Relaxed surfaces of LaNiSi3 (I4mm)

Miller indices refer to the conventional cell with roughly a = 4.2 Å, c = 9.6 Å. A slab's termination, or an adsorbate's site, needn't be the most stable one. Unless it was free, the lattice is the bulk crystal's, which may come from another functional.

A (112) slab (6 La, 6 Ni and 18 Si atoms), relaxed in r2SCAN with the first 10 atoms held:
30
Lattice="5.6098 0 0 0 5.9743 0 0 0 29.529" pbc="T T F"
Ni 5.208 0 12.877
Si 3.583 1.494 13.619
Si 3.583 4.481 13.619
La 0.829 2.987 13.651
Si 1.58 0 14.124
Ni 3.617 2.987 15.405
Si 1.993 1.494 16.148
Si 1.993 4.481 16.148
La 4.848 0 16.18
Si 5.599 2.987 16.652
Ni 2.594 0 8.347
Si 1.033 1.626 8.609
La 3.829 2.987 8.623
Si 1.033 4.348 8.609
Si 4.779 0 8.821
Ni 1.146 2.987 10.501
La 2.41 0 11.099
Si 5.162 1.473 11.077
Si 5.162 4.501 11.077
Si 3.165 2.987 11.597
Ni 2.028 0 17.944
La 3.259 2.987 18.615
Si 0.402 1.468 18.7
Si 0.402 4.507 18.7
Si 3.981 0 19.256
Ni 0.546 2.987 20.443
Si 4.459 1.619 21.184
Si 4.459 4.355 21.184
La 1.712 0 21.271
Si 2.535 2.987 21.662

A (100) slab (6 La, 6 Ni and 18 Si atoms), relaxed in r2SCAN:
30
Lattice="4.2244 0 0 0 9.4968 0 0 0 26.2011" pbc="T T F"
Si 0 5.668 7.812
Si 2.112 7.04 7.847
Si 2.112 2.403 7.941
La 0 9.459 7.892
Ni 0 3.352 8.035
Si 2.112 0.827 9.902
Si 0 2.274 9.947
Si 0 7.064 9.918
La 2.112 4.755 9.984
Ni 2.112 8.028 9.995
Si 2.112 2.284 12.018
Ni 0 3.258 12.022
La 0 9.454 12.049
Si 0 5.608 12.068
Si 2.112 7.029 12.075
Si 2.112 0.859 14.134
Si 0 2.281 14.126
La 2.112 4.706 14.152
Si 0 7.033 14.183
Ni 2.112 8.006 14.18
La 0 0.007 16.217
Ni 0 3.28 16.207
Si 2.112 2.316 16.283
Si 0 5.575 16.299
Si 2.112 7.022 16.254
Ni 2.112 8.1 18.166
La 2.112 4.71 18.309
Si 0 7.151 18.26
Si 2.112 0.92 18.39
Si 0 2.292 18.355

A (103) slab (6 La, 6 Ni and 18 Si atoms), relaxed in r2SCAN with the first 10 atoms held:
30
Lattice="4.2244 0 0 -2.1122 7.9184 0 0 0 29.5729" pbc="T T F"
Si 0 2.538 12.887
Si 2.112 7.911 13.011
La 0 5.688 13.568
Ni 2.112 3.126 13.671
Si 2.112 0.848 14.153
Si 2.112 7.076 15.42
Si 2.112 4.53 15.544
La 0 2.308 16.101
Ni 0 7.664 16.204
Si 0 5.386 16.686
Si 0 6.764 7.852
Si 2.112 1.212 7.958
La 2.112 4.456 8.469
Ni 0 1.867 8.764
Si 2.112 7.542 9.029
Si 0 5.92 10.332
Si 0 3.371 10.434
La 2.112 1.106 11.062
Ni 2.112 6.486 11.153
Si 2.112 4.226 11.606
Si 2.112 3.627 18.045
Si 2.112 1.099 18.142
La 2.112 6.822 18.588
Ni 0 4.301 18.736
Si 0 2.058 19.224
Si 2.112 0.231 20.642
Si 0 5.637 20.68
Ni 0 0.848 21.095
La 2.112 3.534 21.181
Si 2.112 6.589 21.736

A (301) slab (16 La, 16 Ni and 48 Si atoms), relaxed in r2SCAN with the first 30 atoms held:
80
Lattice="8.4489 0 0 -2.1122 14.4009 0 0 0 26.7834" pbc="T T F"
Si 2.112 9.951 11.432
Si 6.337 9.951 11.432
Si 0 11.363 11.642
Si 4.224 11.363 11.642
La 2.112 13.771 11.999
La 6.337 13.771 11.999
Si 2.112 1.659 12.338
Si 6.337 1.659 12.338
Ni 0 2.628 12.482
Ni 4.224 2.628 12.482
Si 0 4.944 12.825
Si 4.224 4.944 12.825
Si 2.112 6.356 13.035
Si 6.337 6.356 13.035
La 0 8.764 13.392
La 4.224 8.764 13.392
Si 2.112 11.053 13.731
Si 6.337 11.053 13.731
Ni 0 12.022 13.875
Ni 4.224 12.022 13.875
Si 0 14.338 14.218
Si 4.224 14.338 14.218
Si 0 1.349 14.428
Si 4.224 1.349 14.428
La 2.112 3.757 14.785
La 6.337 3.757 14.785
Si 0 6.046 15.124
Si 4.224 6.046 15.124
Ni 2.112 7.015 15.268
Ni 6.337 7.015 15.268
La 0.004 0.019 8.015
Si 2.101 2.333 8.373
Si 6.349 2.332 8.373
Ni 0.002 3.336 8.588
Ni 4.224 3.366 8.569
Si 4.223 5.679 8.644
Si 0.002 5.654 8.662
Si 2.11 6.999 8.884
Si 6.34 7.007 8.89
La 0.008 9.377 9.295
La 4.217 9.373 9.292
Si 6.336 11.693 9.561
Si 2.113 11.761 9.574
Ni -0.029 12.629 9.828
Ni 4.254 12.627 9.826
Si 2.226 0.463 9.924
Si 6.221 0.459 9.914
Si 4.227 1.91 10.215
Si -0.007 1.959 10.292
La 2.129 4.415 10.663
La 6.32 4.415 10.661
Si 0.001 6.718 10.94
Si 4.223 6.726 10.934
Ni 2.112 7.66 11.147
Ni 6.337 7.662 11.15
Si 2.113 9.298 15.624
Si 6.336 9.297 15.635
Si 0.004 10.743 15.8
Si 4.218 10.753 15.8
La 2.088 13.205 16.129
La 6.362 13.206 16.127
Si 6.338 1.063 16.507
Si 2.111 1.159 16.639
Ni -0.017 2.08 16.624
Ni 4.241 2.078 16.627
Si 0.056 4.384 17.049
Si 4.166 4.38 17.047
Si 2.114 5.715 17.215
Si 6.334 5.708 17.224
La 0.011 8.144 17.485
La 4.214 8.143 17.484
Si 2.114 10.561 17.805
Si 6.337 10.56 17.815
Ni 0.001 11.535 17.846
Ni 4.225 11.527 17.845
Si 0.001 13.779 18.436
Si 4.228 13.785 18.379
Si 0.009 0.768 18.56
Si 4.221 0.766 18.562
La 6.337 3.024 18.788

A (215) slab (8 La, 8 Ni and 24 Si atoms), relaxed in r2SCAN with the first 17 atoms held:
40
Lattice="8.1952 0 0 -2.7512 7.7196 0 0 0 25.6859" pbc="T T F"
Si 0.508 5.421 10.832
La 3.834 0.764 10.876
Si 2.968 5.998 11.169
Si 6.808 0.978 11.838
Ni 0.814 1.738 11.86
Si 5.437 3.101 12.171
La -2.184 6.164 12.215
Si -0.299 3.678 12.508
Si 0.79 6.378 13.178
Ni 2.991 7.138 13.199
Si 2.17 0.781 13.511
La 2.745 3.844 13.555
Si 4.63 1.358 13.848
Si 5.719 4.058 14.517
Ni -0.275 4.818 14.538
La -0.521 1.524 14.894
Si 4.348 6.181 14.85
Si 2.649 0.348 7.987
Si 1.444 2.394 7.987
Ni 4.826 0.975 8.303
La 2.03 5.502 8.252
Si 3.759 2.921 8.549
Si 5.099 5.725 9.212
Si 6.577 0.042 9.283
Ni -0.921 6.427 9.376
La 6.965 3.135 9.463
Si 0.732 0.662 9.772
Si 1.863 3.302 10.489
Ni 4.046 4.087 10.578
Si -1.335 6.74 15.178
Si 2.485 1.795 15.944
Ni 4.7 2.463 15.887
Si 1.045 3.896 16.304
La 1.743 6.907 16.281
Si 3.514 4.344 16.517
Ni 1.344 0.214 17.061
Si 4.671 7.233 17.261
Si 6.127 1.548 17.502
La 6.53 4.54 17.51
Si 0.292 2.069 17.882

A (110) slab (10 La, 10 Ni and 30 Si atoms), relaxed in r2SCAN:
50
Lattice="5.9743 0 0 0 9.4968 0 0 0 30.5757" pbc="T T F"
Si 1.251 7.089 8.156
Si 4.724 7.089 8.156
Si 0 8.822 9.127
La 2.987 0.065 9.289
Si 2.987 3.801 9.34
La 0 4.507 9.34
Ni 2.987 6.132 9.358
Ni 0 1.377 9.818
Si 1.461 7.197 10.732
Si 4.513 7.197 10.732
Si 1.639 2.477 10.854
Si 4.335 2.477 10.854
Ni 0 6.246 12.235
Si 2.987 8.611 12.209
La 0 0.058 12.271
Si 0 3.925 12.285
Ni 2.987 1.457 12.398
La 2.987 4.81 12.37
Si 1.452 2.472 13.797
Si 4.523 2.472 13.797
Si 1.464 7.221 13.774
Si 4.51 7.221 13.774
Ni 2.987 6.254 15.246
La 2.987 0.038 15.261
Ni 0 1.506 15.33
Si 2.987 3.903 15.323
La 0 4.786 15.314
Si 0 8.651 15.252
Si 1.523 2.473 16.802
Si 4.451 2.473 16.802
Si 1.535 7.22 16.779
Si 4.439 7.22 16.779
La 0 0.062 18.206
Ni 0 6.205 18.178
Ni 2.987 1.497 18.341
La 2.987 4.806 18.305
Si 2.987 8.673 18.291
Si 0 3.862 18.367
Si 1.348 7.225 19.722
Si 4.627 7.225 19.722
Si 1.526 2.449 19.844
Si 4.448 2.449 19.844
Ni 2.987 6.125 20.758
Ni 0 1.384 21.218
Si 0 8.549 21.236
La 2.987 9.255 21.236
La 0 4.813 21.287
Si 2.987 4.073 21.449
Si 1.736 2.341 22.419
Si 4.238 2.341 22.419

A (101) slab (8 La, 8 Ni and 24 Si atoms), relaxed in r2SCAN with the first 18 atoms held:
40
Lattice="4.2244 0 0 0 10.394 0 0 0 31.0792" pbc="T T F"
Si 2.112 0.388 12.62
Si 0 5.585 12.62
Ni 0 1.283 13.019
Ni 2.112 6.48 13.019
Si 0 3.422 13.97
Si 2.112 8.619 13.97
Si 2.112 4.726 14.55
Si 0 9.923 14.55
La 2.112 1.753 15.54
La 0 6.95 15.54
Si 0 3.868 16.48
Si 2.112 9.065 16.48
Ni 2.112 4.763 16.878
Ni 0 9.96 16.878
Si 0 1.705 17.83
Si 2.112 6.902 17.83
Si 2.112 3.009 18.41
Si 0 8.206 18.41
La 0 10.234 8.059
Si 2.112 2.052 8.849
Si 0 7.231 8.908
Ni 0 2.85 9.317
Ni 2.112 8.171 9.311
Si 0 5.065 9.866
Si 2.112 10.261 10.123
Si 2.112 6.345 10.626
Si 0 1.173 10.743
La 2.112 3.506 11.657
La 0 8.604 11.741
La 2.112 0.074 19.347
La 0 5.202 19.401
Si 2.112 7.366 20.327
Si 0 2.2 20.548
Ni 2.112 3.102 20.733
Ni 0 8.278 20.683
Si 0 0.01 21.694
Si 2.112 5.245 21.738
Si 2.112 1.35 22.242
Si 0 6.497 22.242
La 2.112 8.787 23.014

A (312) slab (9 La, 9 Ni and 27 Si atoms), relaxed in r2SCAN with the first 15 atoms held:
45
Lattice="5.6098 0 0 -0.7526 11.7465 0 0 0 26.5619" pbc="T T F"
Ni 1.189 2.163 11.678
Si 3.583 5.739 12.056
La 4.848 8.703 12.072
Si 0.402 11.612 12.056
Si 3.17 3.237 12.312
Ni 2.027 10.213 12.964
Si 5.174 2.043 13.341
Si 1.993 7.916 13.341
La 0.829 5.007 13.358
Si 4.009 11.287 13.598
Ni 3.617 6.517 14.25
La 2.419 1.311 14.644
Si 3.583 4.22 14.627
Si 0.402 10.093 14.627
Si -0.011 7.591 14.884
Ni 3.093 1.319 8.325
Si 5.195 5.056 8.351
La 0.741 7.966 8.351
Si 2.003 10.834 8.41
Si 4.904 2.681 8.46
Ni 3.589 9.461 9.284
Si 1.169 1.293 9.454
La 2.371 4.261 9.481
Si 3.57 7.205 9.511
Si -0.135 10.634 9.528
Ni -0.377 5.89 10.524
Si 1.891 9.547 10.741
La 4.046 0.679 10.827
Si 5.19 3.614 10.758
Si 1.599 6.922 11.032
Ni 5.169 2.823 15.549
Si 5.166 0.498 15.93
Si 2.052 6.308 15.888
La 3.239 9.357 15.856
Si 1.519 3.846 16.128
Ni 0.517 10.922 16.775
Si 3.527 2.844 17.231
La 4.979 5.799 17.234
Si 0.489 8.676 17.413
Si 3.257 0.162 17.549
Ni 2.242 7.188 17.919
Si 2.182 4.867 18.182
La 0.791 1.859 18.344
Si 4.482 10.729 18.422
Si 4.014 8.433 18.664

A (301) slab (8 La, 8 Ni and 24 Si atoms), relaxed in r2SCAN with the first 16 atoms held:
40
Lattice="4.2244 0 0 -2.1122 14.4009 0 0 0 26.4263" pbc="T T F"
Ni 2.112 7.635 11.089
Si 2.112 9.951 11.432
Si 0 11.363 11.642
La 2.112 13.771 11.999
Si 2.112 1.659 12.338
Ni 0 2.628 12.482
Si 0 4.944 12.825
Si 2.112 6.356 13.035
La 0 8.764 13.392
Si 2.112 11.053 13.731
Ni 0 12.022 13.875
Si 0 14.338 14.218
Si 0 1.349 14.428
La 2.112 3.757 14.785
Si 0 6.046 15.124
Ni 2.112 7.015 15.268
La 0 0.029 8.039
Si 2.112 2.369 8.276
Ni 0 3.283 8.53
Si 0 5.607 8.618
Si 2.112 6.976 8.833
La 0 9.368 9.283
Si 2.112 11.706 9.574
Ni 0 12.656 9.781
Si 2.112 0.515 10.031
Si 0 1.972 10.292
La 2.112 4.42 10.651
Si 0 6.7 10.902
Si 2.112 9.29 15.628
Si 0 10.742 15.794
La 2.112 13.219 16.101
Si 2.112 1.164 16.646
Ni 0 2.099 16.599
Si 0 4.378 17.034
Si 2.112 5.716 17.232
La 0 8.134 17.49
Si 2.112 10.575 17.775
Ni 0 11.534 17.833
Si 0 13.789 18.369
Si 0 0.827 18.528

A (105) slab (6 La, 6 Ni and 18 Si atoms), relaxed in r2SCAN with the first 14 atoms held:
30
Lattice="4.2244 0 0 -2.1122 11.5795 0 0 0 25.6306" pbc="T T F"
Ni 2.112 1.367 10.881
Si 0 10.618 10.854
La 0 3.89 11.342
Si 2.112 6.18 11.285
Si 2.112 8.692 11.72
Si 0 6.765 12.586
Ni 0 9.094 12.614
Si 2.112 2.327 13.017
La 0 0.037 13.074
Si 2.112 4.839 13.452
Si 0 2.912 14.319
Ni 0 5.241 14.346
Si 0 10.054 14.749
La 2.112 7.764 14.806
Si 0 2.422 7.752
La 2.112 0.2 7.963
Si 0 4.721 8.337
Si 2.112 2.943 9.059
Ni 2.112 5.173 9.281
Si 2.112 10.059 9.541
La 0 7.643 9.592
Si 0 0.978 10.022
Si 2.112 0.892 15.347
Ni 0 1.37 15.925
Si 2.112 10.693 16.146
La 2.112 3.985 16.517
Si 0 6.177 16.491
Si 0 8.675 16.991
Ni 2.112 9.001 17.622
Si 2.112 6.75 17.815

A (217) slab (10 La, 10 Ni and 30 Si atoms), relaxed in r2SCAN with the first 20 atoms held:
50
Lattice="8.1952 0 0 -1.0888 9.3832 0 0 0 26.3357" pbc="T T F"
La 2.745 6.975 11.126
Si 4.348 4.308 11.296
Si 6.808 3.643 11.353
Ni -0.275 5.674 11.598
Si 5.719 6.369 11.904
La 1.656 3.045 12.228
Si 3.259 0.378 12.398
Si 4.63 9.096 12.455
Ni 6.831 1.744 12.7
Si 4.63 2.439 13.006
La -0.521 8.498 13.33
Si 1.081 5.831 13.5
Si 3.542 5.166 13.557
Ni 4.654 7.197 13.802
Si 2.453 7.892 14.108
La 6.585 4.568 14.432
Si -0.007 1.901 14.602
Si 2.453 1.236 14.659
Ni 3.565 3.267 14.904
Si 1.364 3.962 15.21
Si 0.45 6.665 7.836
La 7.098 9.341 7.934
Si 2.722 6.022 8.15
Ni 3.928 7.929 8.618
Si 1.791 8.586 8.591
La 5.912 5.456 8.906
Si 7.601 2.816 9.01
Si 1.755 2.234 9.183
Ni 2.89 4.184 9.557
Si 0.727 4.844 9.625
La 4.817 1.504 9.945
Si 5.453 8.244 10.173
Si -0.291 7.558 10.253
Ni 1.873 0.231 10.507
Si 7.895 0.984 10.783
La 5.55 0.665 15.406
Si 5.963 7.319 15.733
Si 0.258 6.767 15.874
Ni 1.45 8.745 16.011
Si -0.767 9.307 16.359
La 3.359 6.131 16.697
Si 7.326 2.813 16.947
Si 4.859 3.42 16.876
Ni 0.219 4.781 16.935
Si 6.313 5.461 17.476
La 2.249 2.07 17.67
Si 2.896 8.975 17.787
Ni 7.332 0.858 18.007
Si 5.232 8.242 17.991
Si 5.226 1.54 18.466
